Relaxed structures from a DFT study of SiH2(NEt2)2 adsorbed on TiN(111), with a full layer of NH in the places of the next N

They can include metastable forms and reference structures, such as a clean host or a free molecule. Learned potentials proposed many of the starting structures, and made any amorphous part.

A slab (C8H41N78O19SiTi76), relaxed in r2SCAN+rVV10 with the first 76 atoms held:
223
Lattice="13.0203 0 0 -6.5102 11.2759 0 0 0 34" pbc="T T F"
O 1.713 0.198 5
O 6.853 0.791 5
O 11.992 1.385 5
O 4.112 1.978 5
O 9.251 2.572 5
O 1.371 3.165 5
O 6.51 3.759 5
O -1.371 4.352 5
O 3.769 4.946 5
O 8.909 5.539 5
O 1.028 6.133 5
O 6.168 6.726 5
O -1.713 7.319 5
O 3.426 7.913 5
O -4.454 8.506 5
O 0.685 9.1 5
O 5.825 9.693 5
O -2.056 10.287 5
O 3.084 10.88 5
Ti 3.426 0.396 5.95
Ti 8.566 0.989 5.95
Ti 0.685 1.583 5.95
Ti 5.825 2.176 5.95
Ti 10.964 2.769 5.95
Ti 3.084 3.363 5.95
Ti 8.223 3.957 5.95
Ti 0.343 4.55 5.95
Ti 5.482 5.143 5.95
Ti -2.398 5.737 5.95
Ti 2.741 6.33 5.95
Ti 7.881 6.924 5.95
Ti 0 7.517 5.95
Ti 5.14 8.111 5.95
Ti -2.741 8.704 5.95
Ti 2.398 9.298 5.95
Ti -5.482 9.891 5.95
Ti -0.343 10.485 5.95
Ti 4.797 11.078 5.95
N 0 0 7.17
N 5.14 0.594 7.17
N 10.279 1.187 7.17
N 2.398 1.78 7.17
N 7.538 2.374 7.17
N -0.343 2.967 7.17
N 4.797 3.561 7.17
N 9.937 4.154 7.17
N 2.056 4.748 7.17
N 7.195 5.341 7.17
N -0.685 5.935 7.17
N 4.454 6.528 7.17
N -3.426 7.122 7.17
N 1.713 7.715 7.17
N 6.853 8.309 7.17
N -1.028 8.902 7.17
N 4.112 9.495 7.17
N -3.769 10.089 7.17
N 1.371 10.682 7.17
Ti 1.713 0.198 8.389
Ti 6.853 0.791 8.389
Ti 11.992 1.385 8.389
Ti 4.112 1.978 8.389
Ti 9.251 2.572 8.389
Ti 1.371 3.165 8.389
Ti 6.51 3.759 8.389
Ti -1.371 4.352 8.389
Ti 3.769 4.946 8.389
Ti 8.909 5.539 8.389
Ti 1.028 6.133 8.389
Ti 6.168 6.726 8.389
Ti -1.713 7.319 8.389
Ti 3.426 7.913 8.389
Ti -4.454 8.506 8.389
Ti 0.685 9.1 8.389
Ti 5.825 9.693 8.389
Ti -2.056 10.287 8.389
Ti 3.084 10.88 8.389
N 3.427 0.395 9.61
N 8.567 0.99 9.609
N 0.686 1.583 9.61
N 5.825 2.177 9.609
N 10.966 2.77 9.61
N 3.084 3.363 9.61
N 8.224 3.957 9.609
N 0.343 4.55 9.61
N 5.482 5.144 9.609
N -2.398 5.737 9.61
N 2.742 6.33 9.61
N 7.881 6.924 9.61
N 0.001 7.517 9.61
N 5.14 8.111 9.609
N -2.741 8.705 9.61
N 2.4 9.298 9.609
N -5.481 9.891 9.61
N -0.342 10.486 9.609
N 4.798 11.078 9.61
Ti 0.003 -0.001 10.831
Ti 5.141 0.595 10.83
Ti 10.281 1.185 10.83
Ti 2.401 1.78 10.831
Ti 7.54 2.373 10.83
Ti -0.341 2.969 10.835
Ti 4.799 3.561 10.831
Ti 9.939 4.153 10.832
Ti 2.057 4.748 10.834
Ti 7.196 5.341 10.829
Ti -0.683 5.934 10.834
Ti 4.456 6.529 10.831
Ti -3.425 7.124 10.83
Ti 1.718 7.716 10.828
Ti 6.854 8.309 10.832
Ti -1.027 8.905 10.829
Ti 4.114 9.496 10.832
Ti -3.768 10.09 10.836
Ti 1.373 10.682 10.83
N 6.854 0.793 12.049
N 11.992 1.383 12.049
N 4.112 1.978 12.05
N 9.252 2.571 12.049
N 6.51 3.76 12.049
N 8.908 5.539 12.046
N 6.167 6.726 12.049
N -1.715 7.322 12.047
N 0.688 9.102 12.046
N 1.714 0.197 12.052
N 1.371 3.167 12.053
N -1.368 4.351 12.055
N 3.769 4.946 12.051
N 1.03 6.13 12.051
N 3.427 7.913 12.051
N -4.452 8.506 12.054
N 5.827 9.693 12.052
N -2.055 10.286 12.052
N 3.085 10.881 12.05
Ti 3.43 0.395 13.282
Ti 8.568 0.992 13.284
Ti 0.692 1.577 13.277
Ti 5.826 2.179 13.279
Ti 10.964 2.771 13.286
Ti 3.084 3.361 13.282
Ti 8.219 3.958 13.278
Ti 0.342 4.549 13.302
Ti 5.48 5.145 13.283
Ti -2.397 5.734 13.276
Ti 2.74 6.332 13.285
Ti 7.88 6.923 13.279
Ti 0.006 7.521 13.267
Ti 5.138 8.111 13.282
Ti -2.738 8.701 13.295
Ti 2.4 9.302 13.283
Ti -5.481 9.888 13.289
Ti -0.341 10.49 13.279
Ti 4.8 11.079 13.283
N 9.932 4.155 14.346
N -0.686 5.943 14.347
N -1.02 8.902 14.344
N 0.002 0.001 14.357
N 5.142 0.595 14.354
N 10.281 1.188 14.357
N 2.4 1.779 14.356
N 7.538 2.376 14.354
N -0.341 2.962 14.355
N 4.797 3.561 14.355
N 2.058 4.747 14.357
N 7.197 5.342 14.355
N 4.454 6.528 14.356
N -3.423 7.115 14.351
N 1.712 7.717 14.354
N 6.852 8.306 14.354
N 4.112 9.496 14.355
N -3.766 10.087 14.36
N 1.371 10.683 14.355
H 5.144 0.623 15.367
H 10.29 1.167 15.371
H 2.41 1.778 15.371
H 7.538 2.375 15.368
H -0.332 2.871 15.365
H 4.802 3.557 15.37
H 9.897 4.152 15.359
H 2.081 4.732 15.37
H 7.187 5.342 15.37
H -0.711 6.043 15.355
H 4.458 6.528 15.371
H -3.458 7.055 15.363
H 1.718 7.721 15.368
H 6.837 8.288 15.368
H -0.968 8.913 15.355
H 4.117 9.493 15.369
H -3.752 10.109 15.375
H 1.376 10.685 15.37
H -6.506 11.272 15.372
H -1.137 4.421 16.459
H -2.351 8.157 16.698
H 0.784 5.776 16.909
H -4.59 8.224 17.006
H 0.988 3.314 17.203
H -1.536 10.444 17.157
H 10.4 2.608 17.303
H -2.523 5.066 17.304
H 8.396 6.493 17.355
C -1.589 4.504 17.453
H -0.837 8.126 17.57
H 2.467 4.134 17.69
C -1.9 8.382 17.674
C 8.242 7.485 17.789
C 1.41 4.002 17.939
C 0.692 5.346 17.921
C -2.03 9.875 17.949
C 11.091 3.115 17.985
H -3.075 10.19 17.974
H -1.035 2.498 18.088
H 7.192 7.572 18.079
N -0.707 5.285 18.318
H 1.201 6.035 18.601
N -2.459 7.526 18.712
H 1.342 3.537 18.925
H -1.574 10.138 18.906
H 10.616 3.182 18.965
C -3.874 7.696 19
Si -1.431 6.362 19.443
H -4.067 8.693 19.419
H 8.881 6.982 19.782
H -0.268 6.979 20.138
H -2.323 5.656 20.401

A slab (C8H41N78O19SiTi76), relaxed in r2SCAN+rVV10 with the first 76 atoms held:
223
Lattice="13.0203 0 0 -6.5102 11.2759 0 0 0 34" pbc="T T F"
O 1.713 0.198 5
O 6.853 0.791 5
O 11.992 1.385 5
O 4.112 1.978 5
O 9.251 2.572 5
O 1.371 3.165 5
O 6.51 3.759 5
O -1.371 4.352 5
O 3.769 4.946 5
O 8.909 5.539 5
O 1.028 6.133 5
O 6.168 6.726 5
O -1.713 7.319 5
O 3.426 7.913 5
O -4.454 8.506 5
O 0.685 9.1 5
O 5.825 9.693 5
O -2.056 10.287 5
O 3.084 10.88 5
Ti 3.426 0.396 5.95
Ti 8.566 0.989 5.95
Ti 0.685 1.583 5.95
Ti 5.825 2.176 5.95
Ti 10.964 2.769 5.95
Ti 3.084 3.363 5.95
Ti 8.223 3.957 5.95
Ti 0.343 4.55 5.95
Ti 5.482 5.143 5.95
Ti -2.398 5.737 5.95
Ti 2.741 6.33 5.95
Ti 7.881 6.924 5.95
Ti 0 7.517 5.95
Ti 5.14 8.111 5.95
Ti -2.741 8.704 5.95
Ti 2.398 9.298 5.95
Ti -5.482 9.891 5.95
Ti -0.343 10.485 5.95
Ti 4.797 11.078 5.95
N 0 0 7.17
N 5.14 0.594 7.17
N 10.279 1.187 7.17
N 2.398 1.78 7.17
N 7.538 2.374 7.17
N -0.343 2.967 7.17
N 4.797 3.561 7.17
N 9.937 4.154 7.17
N 2.056 4.748 7.17
N 7.195 5.341 7.17
N -0.685 5.935 7.17
N 4.454 6.528 7.17
N -3.426 7.122 7.17
N 1.713 7.715 7.17
N 6.853 8.309 7.17
N -1.028 8.902 7.17
N 4.112 9.495 7.17
N -3.769 10.089 7.17
N 1.371 10.682 7.17
Ti 1.713 0.198 8.389
Ti 6.853 0.791 8.389
Ti 11.992 1.385 8.389
Ti 4.112 1.978 8.389
Ti 9.251 2.572 8.389
Ti 1.371 3.165 8.389
Ti 6.51 3.759 8.389
Ti -1.371 4.352 8.389
Ti 3.769 4.946 8.389
Ti 8.909 5.539 8.389
Ti 1.028 6.133 8.389
Ti 6.168 6.726 8.389
Ti -1.713 7.319 8.389
Ti 3.426 7.913 8.389
Ti -4.454 8.506 8.389
Ti 0.685 9.1 8.389
Ti 5.825 9.693 8.389
Ti -2.056 10.287 8.389
Ti 3.084 10.88 8.389
N 3.427 0.396 9.609
N 8.567 0.989 9.61
N 0.685 1.583 9.609
N 5.826 2.177 9.609
N 10.965 2.769 9.61
N 3.085 3.364 9.608
N 8.225 3.957 9.61
N 0.343 4.55 9.609
N 5.483 5.144 9.609
N -2.398 5.737 9.61
N 2.741 6.331 9.609
N 7.882 6.924 9.61
N 0.001 7.517 9.61
N 5.14 8.111 9.609
N -2.74 8.704 9.61
N 2.399 9.298 9.609
N -5.482 9.891 9.61
N -0.342 10.485 9.61
N 4.798 11.079 9.61
Ti 0.002 0 10.832
Ti 5.144 0.595 10.829
Ti 10.281 1.187 10.834
Ti 2.4 1.783 10.828
Ti 7.54 2.373 10.831
Ti -0.342 2.967 10.832
Ti 4.8 3.56 10.832
Ti 9.939 4.153 10.833
Ti 2.059 4.748 10.829
Ti 7.196 5.341 10.829
Ti -0.684 5.935 10.833
Ti 4.456 6.528 10.829
Ti -3.425 7.122 10.835
Ti 1.717 7.715 10.832
Ti 6.855 8.31 10.832
Ti -1.025 8.902 10.832
Ti 4.112 9.498 10.83
Ti -3.768 10.09 10.832
Ti 1.373 10.683 10.833
N 1.713 0.198 12.049
N 4.114 1.98 12.048
N 1.373 3.164 12.048
N 6.511 3.759 12.049
N 3.769 4.946 12.05
N 1.03 6.133 12.049
N 6.168 6.724 12.048
N 3.425 7.913 12.049
N 5.826 9.695 12.05
N -2.053 10.287 12.047
N 6.854 0.792 12.051
N 11.993 1.385 12.053
N 9.253 2.571 12.052
N -1.371 4.351 12.052
N 8.909 5.539 12.05
N -1.712 7.319 12.053
N -4.455 8.507 12.053
N 0.686 9.1 12.051
N 3.085 10.88 12.053
Ti 3.43 0.402 13.271
Ti 8.568 0.991 13.286
Ti 0.69 1.579 13.28
Ti 5.827 2.178 13.283
Ti 10.969 2.771 13.292
Ti 3.085 3.365 13.282
Ti 8.224 3.958 13.276
Ti 0.347 4.547 13.273
Ti 5.482 5.146 13.283
Ti -2.395 5.737 13.289
Ti 2.74 6.33 13.284
Ti 7.88 6.923 13.285
Ti 0 7.519 13.286
Ti 5.133 8.111 13.27
Ti -2.74 8.703 13.283
Ti 2.397 9.299 13.284
Ti -5.479 9.889 13.292
Ti -0.343 10.488 13.284
Ti 4.799 11.076 13.287
N -0.68 5.933 14.349
N 6.849 8.307 14.346
N -3.763 10.094 14.342
N 5.139 0.594 14.354
N 10.281 1.187 14.359
N 2.401 1.78 14.353
N 7.539 2.376 14.355
N -0.337 2.966 14.353
N 4.798 3.562 14.354
N 9.937 4.156 14.356
N 2.055 4.747 14.355
N 7.196 5.341 14.354
N 4.456 6.53 14.354
N -3.428 7.122 14.353
N 1.713 7.715 14.357
N -1.03 8.905 14.354
N 4.113 9.493 14.355
N 1.371 10.683 14.356
N -6.507 11.273 14.36
H 0.012 0.007 15.375
H 5.143 0.597 15.369
H 10.283 1.179 15.374
H 2.407 1.785 15.367
H 7.541 2.373 15.369
H -0.294 2.957 15.366
H 4.8 3.559 15.369
H 9.899 4.159 15.369
H 2.061 4.741 15.37
H 7.194 5.308 15.369
H -0.63 5.877 15.36
H 4.459 6.531 15.368
H -3.451 7.127 15.367
H 1.724 7.722 15.372
H 6.754 8.278 15.354
H -1.021 8.899 15.368
H 4.111 9.48 15.37
H -3.706 10.148 15.351
H 1.371 10.677 15.371
H -4.727 8.83 16.529
H -2.098 6.209 16.698
H -1.628 3.777 16.966
H 7.183 6.815 16.951
H -0.129 7.367 16.987
H -3.184 8.847 17.345
H 5.934 8.954 17.313
H -4.17 11.116 17.361
C -4.266 8.954 17.515
H 9.684 5.388 17.613
H -0.338 4.736 17.682
C -2.288 5.71 17.659
H 4.948 7.548 17.708
H -0.82 8.838 17.681
C -1.397 4.479 17.77
C -0.213 7.956 17.904
C 7.069 7.216 17.973
C 5.836 8.113 18.005
C -4.543 10.355 18.053
H 0.791 8.295 18.172
H -5.612 10.52 18.198
N 8.299 7.874 18.385
H 6.906 6.358 18.632
H -1.547 3.976 18.728
N -2.161 6.645 18.77
C -0.828 7.153 19.047
H 5.675 8.516 19.007
H -4.049 10.501 19.016
H -0.154 6.326 19.308
Si -3.605 7.205 19.508
H -0.893 7.783 19.938
H 8.643 6.113 20.16
H -3.133 8.202 20.506

A slab (C8H41N78O19SiTi76), relaxed in r2SCAN+rVV10 with the first 76 atoms held:
223
Lattice="13.0203 0 0 -6.5102 11.2759 0 0 0 34" pbc="T T F"
O 1.713 0.198 5
O 6.853 0.791 5
O 11.992 1.385 5
O 4.112 1.978 5
O 9.251 2.572 5
O 1.371 3.165 5
O 6.51 3.759 5
O -1.371 4.352 5
O 3.769 4.946 5
O 8.909 5.539 5
O 1.028 6.133 5
O 6.168 6.726 5
O -1.713 7.319 5
O 3.426 7.913 5
O -4.454 8.506 5
O 0.685 9.1 5
O 5.825 9.693 5
O -2.056 10.287 5
O 3.084 10.88 5
Ti 3.426 0.396 5.95
Ti 8.566 0.989 5.95
Ti 0.685 1.583 5.95
Ti 5.825 2.176 5.95
Ti 10.964 2.769 5.95
Ti 3.084 3.363 5.95
Ti 8.223 3.957 5.95
Ti 0.343 4.55 5.95
Ti 5.482 5.143 5.95
Ti -2.398 5.737 5.95
Ti 2.741 6.33 5.95
Ti 7.881 6.924 5.95
Ti 0 7.517 5.95
Ti 5.14 8.111 5.95
Ti -2.741 8.704 5.95
Ti 2.398 9.298 5.95
Ti -5.482 9.891 5.95
Ti -0.343 10.485 5.95
Ti 4.797 11.078 5.95
N 0 0 7.17
N 5.14 0.594 7.17
N 10.279 1.187 7.17
N 2.398 1.78 7.17
N 7.538 2.374 7.17
N -0.343 2.967 7.17
N 4.797 3.561 7.17
N 9.937 4.154 7.17
N 2.056 4.748 7.17
N 7.195 5.341 7.17
N -0.685 5.935 7.17
N 4.454 6.528 7.17
N -3.426 7.122 7.17
N 1.713 7.715 7.17
N 6.853 8.309 7.17
N -1.028 8.902 7.17
N 4.112 9.495 7.17
N -3.769 10.089 7.17
N 1.371 10.682 7.17
Ti 1.713 0.198 8.389
Ti 6.853 0.791 8.389
Ti 11.992 1.385 8.389
Ti 4.112 1.978 8.389
Ti 9.251 2.572 8.389
Ti 1.371 3.165 8.389
Ti 6.51 3.759 8.389
Ti -1.371 4.352 8.389
Ti 3.769 4.946 8.389
Ti 8.909 5.539 8.389
Ti 1.028 6.133 8.389
Ti 6.168 6.726 8.389
Ti -1.713 7.319 8.389
Ti 3.426 7.913 8.389
Ti -4.454 8.506 8.389
Ti 0.685 9.1 8.389
Ti 5.825 9.693 8.389
Ti -2.056 10.287 8.389
Ti 3.084 10.88 8.389
N 3.427 0.396 9.609
N 8.567 0.989 9.609
N 0.686 1.583 9.61
N 5.825 2.176 9.609
N 10.965 2.77 9.61
N 3.084 3.364 9.611
N 8.224 3.957 9.61
N 0.344 4.55 9.61
N 5.482 5.144 9.61
N -2.398 5.737 9.61
N 2.742 6.33 9.61
N 7.882 6.924 9.61
N 0.001 7.517 9.61
N 5.14 8.111 9.609
N -2.741 8.704 9.609
N 2.399 9.298 9.609
N -5.481 9.891 9.609
N -0.342 10.485 9.609
N 4.798 11.079 9.609
Ti 0.002 -0.001 10.831
Ti 5.142 0.593 10.831
Ti 10.281 1.187 10.829
Ti 2.401 1.78 10.83
Ti 7.54 2.374 10.83
Ti -0.34 2.968 10.834
Ti 4.8 3.561 10.833
Ti 9.939 4.155 10.833
Ti 2.058 4.749 10.835
Ti 7.197 5.342 10.831
Ti -0.684 5.934 10.834
Ti 4.457 6.528 10.833
Ti -3.425 7.122 10.832
Ti 1.716 7.716 10.83
Ti 6.855 8.31 10.829
Ti -1.027 8.904 10.828
Ti 4.114 9.496 10.831
Ti -3.767 10.09 10.832
Ti 1.372 10.683 10.831
N 1.715 0.197 12.05
N 6.854 0.791 12.05
N 11.993 1.384 12.048
N 4.112 1.978 12.05
N 9.252 2.57 12.049
N 6.169 6.726 12.05
N -1.714 7.319 12.049
N 3.427 7.914 12.049
N -4.453 8.507 12.05
N 0.686 9.101 12.047
N 5.827 9.694 12.049
N 3.085 10.881 12.05
N 1.372 3.167 12.052
N 6.51 3.759 12.05
N -1.37 4.353 12.055
N 3.77 4.947 12.053
N 8.91 5.539 12.051
N 1.029 6.131 12.052
N -2.054 10.286 12.051
Ti 3.43 0.396 13.283
Ti 8.568 0.99 13.284
Ti 0.691 1.58 13.277
Ti 5.827 2.174 13.28
Ti 10.966 2.769 13.28
Ti 3.084 3.363 13.283
Ti 8.218 3.956 13.277
Ti 0.34 4.552 13.294
Ti 5.48 5.143 13.289
Ti -2.399 5.735 13.291
Ti 2.741 6.334 13.289
Ti 7.881 6.924 13.281
Ti 0.002 7.519 13.273
Ti 5.143 8.115 13.276
Ti -2.737 8.705 13.283
Ti 2.403 9.3 13.28
Ti -5.479 9.891 13.283
Ti -0.34 10.483 13.284
Ti 4.8 11.081 13.283
N -0.341 2.961 14.346
N 1.716 7.719 14.346
N 0.003 0.001 14.354
N 5.141 0.594 14.355
N 10.281 1.189 14.357
N 2.4 1.78 14.356
N 7.539 2.374 14.354
N 4.798 3.558 14.351
N 9.934 4.152 14.353
N 2.055 4.749 14.359
N 7.195 5.341 14.357
N -0.686 5.939 14.355
N 4.457 6.531 14.353
N -3.426 7.123 14.351
N 6.854 8.309 14.354
N -1.025 8.9 14.355
N 4.114 9.496 14.353
N -3.767 10.088 14.355
N 1.373 10.681 14.355
H 5.147 0.587 15.369
H 10.281 1.18 15.371
H 2.401 1.771 15.371
H 7.537 2.369 15.369
H -0.335 2.915 15.358
H 4.8 3.525 15.364
H 9.899 4.106 15.366
H 2.08 4.752 15.373
H 7.213 5.342 15.372
H -0.693 5.997 15.368
H 4.481 6.575 15.365
H -3.43 7.143 15.364
H 1.665 7.746 15.359
H 6.857 8.307 15.369
H -1.007 8.886 15.37
H 4.112 9.493 15.367
H -3.761 10.086 15.369
H 1.375 10.673 15.369
H -6.502 11.268 15.369
H -1.443 4.164 16.84
H 0.274 4.472 16.834
H 4.748 5.074 16.941
H 2.817 6.58 16.885
H -3.158 5.657 16.968
H 0.635 7.397 17.041
H 3.285 4.128 17.253
C -0.578 4.302 17.503
H -0.224 2.169 17.65
H -2.777 7.27 17.576
C 3.934 4.913 17.651
C 3.157 6.209 17.856
C -3.094 6.266 17.873
C -0.329 3.034 18.311
N -0.766 5.489 18.33
H 8.924 6.337 18.303
Si 0.441 6.703 18.346
H 3.841 6.973 18.256
H 4.375 4.551 18.582
N 1.983 6.052 18.704
H 0.586 3.134 18.898
C -2.103 5.675 18.872
H -1.154 2.83 18.997
H -2.479 4.712 19.238
H -0.06 7.678 19.358
H -2.035 6.331 19.745
H 2.612 4.483 19.965
C 2.209 5.501 20.036
H 1.233 5.4 20.521
H 4.132 6.415 20.489
C 3.125 6.353 20.907
H 2.734 7.368 20.997
H 3.209 5.925 21.907

The free adsorbate (C8H22N2Si), relaxed in r2SCAN+rVV10:
33
C8H22N2Si
Si 0.463 0.144 1.163
H -0.264 -0.606 2.227
H 1.611 0.857 1.795
C -0.397 -2.67 -0.529
C 0.395 -1.481 -1.065
N 1.207 -0.795 -0.064
C 2.636 -1.06 -0.109
C 3.033 -2.479 0.284
H 0.261 -3.421 -0.09
H -1.094 -2.346 0.247
H -0.978 -3.139 -1.326
H 1.058 -1.808 -1.873
H -0.307 -0.766 -1.509
H 3.009 -0.85 -1.122
H 3.131 -0.349 0.558
H 2.604 -3.215 -0.397
H 2.688 -2.71 1.294
H 4.119 -2.594 0.255
C -3.197 0.894 0.054
C -2.087 1.28 1.025
N -0.75 1.135 0.47
C -0.409 2.009 -0.646
C -0.345 3.488 -0.282
H -3.056 -0.129 -0.302
H -3.228 1.554 -0.814
H -4.169 0.957 0.547
H -2.254 2.306 1.378
H -2.147 0.642 1.91
H 0.563 1.686 -1.031
H -1.12 1.865 -1.469
H -1.316 3.868 0.039
H 0.368 3.654 0.528
H -0.029 4.079 -1.144

A slab (C8H41N78O19SiTi76), relaxed in rev-vdW-DF2 with the first 76 atoms held:
223
Lattice="13.0385 0 0 -6.5193 11.2917 0 0 0 34.0476" pbc="T T F"
O 1.715 0.198 5.007
O 6.863 0.792 5.007
O 12.009 1.387 5.007
O 4.118 1.981 5.007
O 9.264 2.576 5.007
O 1.373 3.169 5.007
O 6.519 3.764 5.007
O -1.373 4.358 5.007
O 3.774 4.953 5.007
O 8.921 5.547 5.007
O 1.029 6.142 5.007
O 6.177 6.735 5.007
O -1.715 7.329 5.007
O 3.431 7.924 5.007
O -4.46 8.518 5.007
O 0.686 9.113 5.007
O 5.833 9.707 5.007
O -2.059 10.301 5.007
O 3.088 10.895 5.007
Ti 3.431 0.397 5.958
Ti 8.578 0.99 5.958
Ti 0.686 1.585 5.958
Ti 5.833 2.179 5.958
Ti 10.979 2.773 5.958
Ti 3.088 3.368 5.958
Ti 8.234 3.962 5.958
Ti 0.344 4.556 5.958
Ti 5.49 5.15 5.958
Ti -2.401 5.745 5.958
Ti 2.745 6.339 5.958
Ti 7.892 6.934 5.958
Ti 0 7.527 5.958
Ti 5.147 8.122 5.958
Ti -2.745 8.716 5.958
Ti 2.401 9.311 5.958
Ti -5.49 9.905 5.958
Ti -0.344 10.5 5.958
Ti 4.804 11.094 5.958
N 0 0 7.18
N 5.147 0.595 7.18
N 10.293 1.189 7.18
N 2.401 1.782 7.18
N 7.549 2.377 7.18
N -0.344 2.971 7.18
N 4.804 3.566 7.18
N 9.951 4.16 7.18
N 2.059 4.755 7.18
N 7.205 5.348 7.18
N -0.686 5.943 7.18
N 4.46 6.537 7.18
N -3.431 7.132 7.18
N 1.715 7.726 7.18
N 6.863 8.321 7.18
N -1.029 8.915 7.18
N 4.118 9.508 7.18
N -3.774 10.103 7.18
N 1.373 10.697 7.18
Ti 1.715 0.198 8.401
Ti 6.863 0.792 8.401
Ti 12.009 1.387 8.401
Ti 4.118 1.981 8.401
Ti 9.264 2.576 8.401
Ti 1.373 3.169 8.401
Ti 6.519 3.764 8.401
Ti -1.373 4.358 8.401
Ti 3.774 4.953 8.401
Ti 8.921 5.547 8.401
Ti 1.029 6.142 8.401
Ti 6.177 6.735 8.401
Ti -1.715 7.329 8.401
Ti 3.431 7.924 8.401
Ti -4.46 8.518 8.401
Ti 0.686 9.113 8.401
Ti 5.833 9.707 8.401
Ti -2.059 10.301 8.401
Ti 3.088 10.895 8.401
N 3.432 0.396 9.623
N 8.579 0.991 9.623
N 0.687 1.585 9.623
N 5.833 2.179 9.622
N 10.98 2.773 9.623
N 3.088 3.368 9.623
N 8.235 3.962 9.622
N 0.344 4.556 9.623
N 5.489 5.151 9.622
N -2.401 5.745 9.623
N 2.745 6.339 9.623
N 7.892 6.934 9.623
N 0 7.528 9.623
N 5.147 8.122 9.623
N -2.745 8.717 9.623
N 2.403 9.312 9.622
N -5.489 9.905 9.623
N -0.343 10.5 9.623
N 4.805 11.094 9.623
Ti 0.002 0 10.847
Ti 5.148 0.596 10.847
Ti 10.295 1.188 10.847
Ti 2.404 1.783 10.847
Ti 7.55 2.377 10.847
Ti 4.805 3.566 10.848
Ti 9.952 4.159 10.848
Ti 2.06 4.755 10.85
Ti 7.206 5.349 10.845
Ti -0.684 5.942 10.849
Ti 4.462 6.538 10.847
Ti -3.431 7.134 10.847
Ti 1.719 7.727 10.846
Ti 6.863 8.321 10.849
Ti -1.029 8.917 10.846
Ti 4.119 9.51 10.848
Ti 1.374 10.698 10.847
Ti -0.342 2.972 10.851
Ti -3.774 10.104 10.851
N 1.716 0.197 12.067
N 6.863 0.794 12.066
N 12.009 1.386 12.066
N 4.117 1.981 12.066
N 9.265 2.574 12.066
N 1.373 3.171 12.068
N 6.518 3.765 12.065
N -1.371 4.357 12.07
N 3.774 4.953 12.067
N 8.919 5.547 12.063
N 1.031 6.139 12.067
N 6.175 6.735 12.066
N -1.717 7.332 12.063
N 3.431 7.924 12.066
N -4.46 8.518 12.07
N 0.688 9.115 12.063
N 5.834 9.707 12.067
N -2.058 10.3 12.068
N 3.089 10.896 12.067
Ti 3.434 0.396 13.297
Ti 8.579 0.994 13.299
Ti 0.692 1.58 13.293
Ti 5.833 2.182 13.296
Ti 10.98 2.775 13.302
Ti 3.089 3.366 13.298
Ti 8.23 3.963 13.293
Ti 0.342 4.556 13.312
Ti 5.488 5.152 13.299
Ti -2.401 5.742 13.29
Ti 2.744 6.34 13.299
Ti 7.891 6.933 13.297
Ti 0.005 7.532 13.285
Ti 5.144 8.123 13.296
Ti -2.743 8.714 13.308
Ti 2.403 9.314 13.298
Ti -5.489 9.903 13.302
Ti -0.342 10.503 13.296
Ti 4.806 11.095 13.299
N 0.002 0.001 14.383
N 5.148 0.595 14.38
N 10.295 1.19 14.383
N 2.403 1.782 14.382
N 7.549 2.379 14.38
N -0.342 2.969 14.381
N 4.803 3.566 14.382
N 9.946 4.161 14.372
N 2.059 4.754 14.382
N 7.207 5.349 14.381
N -0.687 5.95 14.371
N 4.46 6.538 14.382
N -3.428 7.126 14.379
N 1.714 7.727 14.38
N 6.86 8.319 14.378
N -1.024 8.914 14.373
N 4.118 9.509 14.381
N -3.773 10.102 14.385
N 1.372 10.698 14.382
H 5.151 0.612 15.404
H 10.3 1.176 15.407
H 2.412 1.778 15.406
H 7.547 2.379 15.404
H -0.322 2.897 15.402
H 4.807 3.563 15.406
H 9.913 4.163 15.394
H 2.083 4.742 15.405
H 7.198 5.348 15.405
H -0.709 6.027 15.39
H 4.463 6.539 15.406
H -3.443 7.073 15.4
H 1.721 7.732 15.404
H 6.838 8.306 15.401
H -0.986 8.914 15.395
H 4.121 9.507 15.405
H -3.77 10.128 15.409
H 1.378 10.7 15.406
H -6.516 11.288 15.408
H -1.175 4.43 16.581
H -2.557 8.37 16.811
H 0.714 5.854 16.983
H 8.26 8.157 17.073
H 1.004 3.401 17.42
H -2.594 5.068 17.406
H -1.677 10.621 17.402
H 10.42 2.6 17.495
H 8.299 6.422 17.469
C -1.636 4.538 17.578
H -1.004 8.257 17.631
C -2.065 8.522 17.792
H 2.459 4.317 17.86
C 8.105 7.426 17.881
C 0.626 5.471 18.024
C 1.4 4.155 18.119
C 11.101 3.155 18.162
H 7.046 7.479 18.178
C -2.159 10 18.174
H -1.02 2.562 18.288
H -3.205 10.334 18.259
N -0.777 5.382 18.414
H 1.109 6.219 18.673
N -2.603 7.6 18.791
H 10.62 3.242 19.147
H 1.349 3.742 19.137
C -4.028 7.707 19.084
H -1.661 10.19 19.137
Si -1.53 6.466 19.531
H -4.27 8.709 19.489
H 8.782 6.991 19.888
H -0.372 7.13 20.206
H -2.405 5.743 20.504
